Relaxed surfaces of VMg4O5 (R-3m)

Miller indices refer to the conventional cell with roughly a = 3.0 Å, c = 36.7 Å. A slab's termination, or an adsorbate's site, needn't be the most stable one. Unless it was free, the lattice is the bulk crystal's, which may come from another functional.

A (1 0 -1 10) slab (64 Mg, 80 O and 16 V atoms), relaxed in r2SCAN with the first 40 atoms held:
160
Lattice="5.9314 0 0 -2.9657 29.9974 0 0 0 20.9743" pbc="T T F"
O 1.452 7.504 6.016
O 4.418 7.504 6.015
O -1.456 22.503 6.015
O 1.509 22.503 6.015
O 1.468 1.376 6.061
O 4.434 1.377 6.061
Mg -0.02 2.867 6.108
Mg 2.945 2.867 6.109
O 1.449 4.324 6.09
O 4.415 4.324 6.09
V -0.066 5.922 6.089
V 2.9 5.922 6.089
Mg -0.004 8.963 6.086
Mg 2.961 8.963 6.086
O 1.488 10.445 6.052
O 4.453 10.445 6.052
Mg 0.004 11.927 6.1
Mg 2.971 11.927 6.1
O 1.489 13.407 6.062
O 4.454 13.406 6.062
Mg 0.008 14.894 6.104
Mg 2.973 14.894 6.104
O -1.472 16.375 6.062
O 1.493 16.375 6.061
Mg 0.017 17.865 6.109
Mg 2.982 17.866 6.109
O -1.453 19.323 6.09
O 1.513 19.323 6.09
V 0.061 20.921 6.088
V 3.027 20.921 6.089
Mg 0.001 23.961 6.085
Mg 2.966 23.961 6.085
O -1.491 25.444 6.052
O 1.474 25.444 6.052
Mg -0.009 26.926 6.1
Mg 2.957 26.926 6.1
O -1.492 28.405 6.061
O 1.473 28.406 6.061
Mg -0.011 29.893 6.103
Mg 2.954 29.893 6.103
Mg 1.47 1.375 8.182
Mg 4.436 1.375 8.182
O -0.013 2.858 8.196
O 2.953 2.858 8.196
Mg 1.479 4.341 8.172
Mg 4.444 4.341 8.172
O 0.032 5.82 8.189
O 2.998 5.819 8.189
V 1.549 7.397 8.169
V 4.514 7.397 8.169
O 0.03 8.971 8.159
O 2.995 8.971 8.159
Mg 1.487 10.436 8.175
Mg 4.453 10.436 8.176
O 0.001 11.913 8.193
O 2.967 11.913 8.193
Mg 1.488 13.406 8.183
Mg 4.454 13.406 8.183
O 0.008 14.888 8.189
O 2.974 14.889 8.189
Mg -1.474 16.374 8.182
Mg 1.492 16.374 8.182
O 0.009 17.857 8.197
O 2.974 17.857 8.197
Mg -1.483 19.339 8.172
Mg 1.483 19.339 8.172
O -0.036 20.818 8.188
O 2.93 20.818 8.189
V -1.552 22.395 8.168
V 1.413 22.396 8.168
O -0.034 23.97 8.158
O 2.932 23.97 8.158
Mg -1.491 25.434 8.175
Mg 1.475 25.434 8.175
O -0.005 26.912 8.193
O 2.961 26.912 8.193
Mg -1.492 28.404 8.182
Mg 1.473 28.404 8.182
O -0.012 29.887 8.189
O 2.954 29.887 8.189
O 1.471 1.374 10.286
O 4.437 1.374 10.286
Mg -0.009 2.857 10.292
Mg 2.957 2.857 10.292
O 1.478 4.349 10.282
O 4.444 4.349 10.282
Mg -0.008 5.827 10.299
Mg 2.958 5.827 10.299
O 1.45 7.292 10.316
O 4.416 7.292 10.316
V -0.069 8.866 10.306
V 2.897 8.866 10.306
O 1.448 10.443 10.286
O 4.413 10.443 10.286
Mg 0.001 11.922 10.303
Mg 2.967 11.922 10.303
O 1.492 13.405 10.279
O 4.458 13.405 10.279
Mg 0.009 14.888 10.293
Mg 2.975 14.888 10.293
O -1.475 16.373 10.287
O 1.491 16.373 10.287
Mg 0.005 17.856 10.292
Mg 2.971 17.856 10.292
O -1.482 19.348 10.282
O 1.484 19.348 10.282
Mg 0.004 20.826 10.299
Mg 2.969 20.826 10.299
O -1.454 22.29 10.315
O 1.512 22.29 10.315
V 0.065 23.864 10.306
V 3.031 23.864 10.306
O -1.452 25.442 10.286
O 1.514 25.442 10.286
Mg -0.005 26.921 10.302
Mg 2.961 26.921 10.302
O -1.496 28.403 10.278
O 1.47 28.403 10.278
Mg -0.013 29.887 10.293
Mg 2.952 29.887 10.293
Mg 1.471 1.368 12.371
Mg 4.437 1.368 12.372
O -0.009 2.856 12.414
O 2.956 2.856 12.414
Mg 1.475 4.336 12.375
Mg 4.44 4.336 12.375
O -0.008 5.818 12.422
O 2.958 5.818 12.422
Mg 1.484 7.301 12.389
Mg 4.449 7.301 12.389
V 1.545 10.341 12.387
V 4.511 10.341 12.387
O 0.03 11.938 12.385
O 2.996 11.938 12.385
Mg 1.5 13.396 12.366
Mg 4.466 13.396 12.366
O 0.011 14.886 12.414
O 2.977 14.886 12.414
Mg -1.475 16.367 12.372
Mg 1.491 16.367 12.372
O 0.005 17.855 12.414
O 2.971 17.855 12.414
Mg -1.478 19.334 12.375
Mg 1.487 19.334 12.375
O 0.004 20.817 12.421
O 2.97 20.817 12.421
Mg -1.488 22.3 12.389
Mg 1.478 22.3 12.389
V -1.549 25.341 12.387
V 1.416 25.34 12.386
O -0.035 26.937 12.385
O 2.931 26.937 12.385
Mg -1.504 28.395 12.366
Mg 1.462 28.395 12.366
O -0.015 29.885 12.414
O 2.951 29.885 12.414
O 0.028 8.759 12.46
O 2.993 8.759 12.46
O -0.031 23.757 12.459
O 2.934 23.758 12.459
